Relaxed surfaces of GaHf3N2 (P63/mmc)

Miller indices refer to the conventional cell with roughly a = 3.2 Å, c = 19.3 Å. A slab's termination, or an adsorbate's site, needn't be the most stable one. Unless it was free, the lattice is the bulk crystal's, which may come from another functional.

A (0001) slab (2 Ga, 6 Hf and 4 N atoms), relaxed in r2SCAN with the first 7 atoms held:
12
Lattice="3.1814 0 0 -1.5907 2.7551 0 0 0 32.0862" pbc="T T F"
N 1.591 0.918 11.411
Hf 0 1.837 12.753
Ga 0 0 14.946
Hf 0 1.837 17.14
N 1.591 0.918 18.481
Hf 0 0 19.766
N 0 1.837 21.051
Hf 1.591 0.918 7.495
N 0 1.837 8.855
Hf 0 0 10.116
Hf 1.591 0.918 22.419
Ga 0 0 24.588

A (0001) slab with H added as an adsorbate (6 Ga, 1 H, 18 Hf and 12 N atoms), relaxed in r2SCAN with the first 27 atoms held:
37
Lattice="0 5.5103 0 -4.772 2.7551 0 0 0 32.0862" pbc="T T F"
Ga 0 0 6.248
Ga -1.591 2.755 6.248
Ga -3.181 5.51 6.248
Hf -1.591 0.918 8.418
Hf -3.181 3.674 8.418
Hf 0 3.674 8.418
N -3.181 1.837 9.785
N 0 1.837 9.785
N -1.591 4.592 9.785
Hf 0 0 11.07
Hf -1.591 2.755 11.07
Hf -3.181 5.51 11.07
N -1.591 0.918 12.355
N -3.181 3.674 12.355
N 0 3.674 12.355
Hf -3.181 1.837 13.696
Hf 0 1.837 13.696
Hf -1.591 4.592 13.696
Ga 0 0 15.89
Ga -1.591 2.755 15.89
Ga -3.181 5.51 15.89
Hf -3.181 1.837 18.084
Hf 0 1.837 18.084
Hf -1.591 4.592 18.084
N -1.591 0.918 19.425
N -3.181 3.674 19.425
N 0 3.674 19.425
Hf 0 0 20.718
Hf -1.591 2.755 20.709
Hf -3.181 5.51 20.718
N -3.164 1.847 21.99
N -0.017 1.847 21.99
N -1.591 4.572 21.99
Hf -3.192 3.679 23.324
Hf -4.762 6.435 23.324
Hf -1.591 6.417 23.324
H -1.591 2.755 24.243

A (0001) slab with H added as an adsorbate (6 Ga, 1 H, 18 Hf and 12 N atoms), relaxed in r2SCAN with the first 27 atoms held:
37
Lattice="0 5.5103 0 -4.772 2.7551 0 0 0 32.0862" pbc="T T F"
Ga 0 0 6.248
Ga -1.591 2.755 6.248
Ga -3.181 5.51 6.248
Hf -1.591 0.918 8.418
Hf -3.181 3.674 8.418
Hf 0 3.674 8.418
N -3.181 1.837 9.785
N 0 1.837 9.785
N -1.591 4.592 9.785
Hf 0 0 11.07
Hf -1.591 2.755 11.07
Hf -3.181 5.51 11.07
N -1.591 0.918 12.355
N -3.181 3.674 12.355
N 0 3.674 12.355
Hf -3.181 1.837 13.696
Hf 0 1.837 13.696
Hf -1.591 4.592 13.696
Ga 0 0 15.89
Ga -1.591 2.755 15.89
Ga -3.181 5.51 15.89
Hf -3.181 1.837 18.084
Hf 0 1.837 18.084
Hf -1.591 4.592 18.084
N -1.591 0.918 19.425
N -3.181 3.674 19.425
N 0 3.674 19.425
Hf -0.005 0.003 20.709
Hf -1.586 2.758 20.709
Hf -3.182 5.505 20.709
N -3.182 1.837 21.961
N -0.001 1.837 21.994
N -1.591 4.592 21.994
Hf -1.619 0.935 23.34
Hf -3.182 3.643 23.34
Hf -4.746 6.445 23.34
H -3.183 1.838 24.446
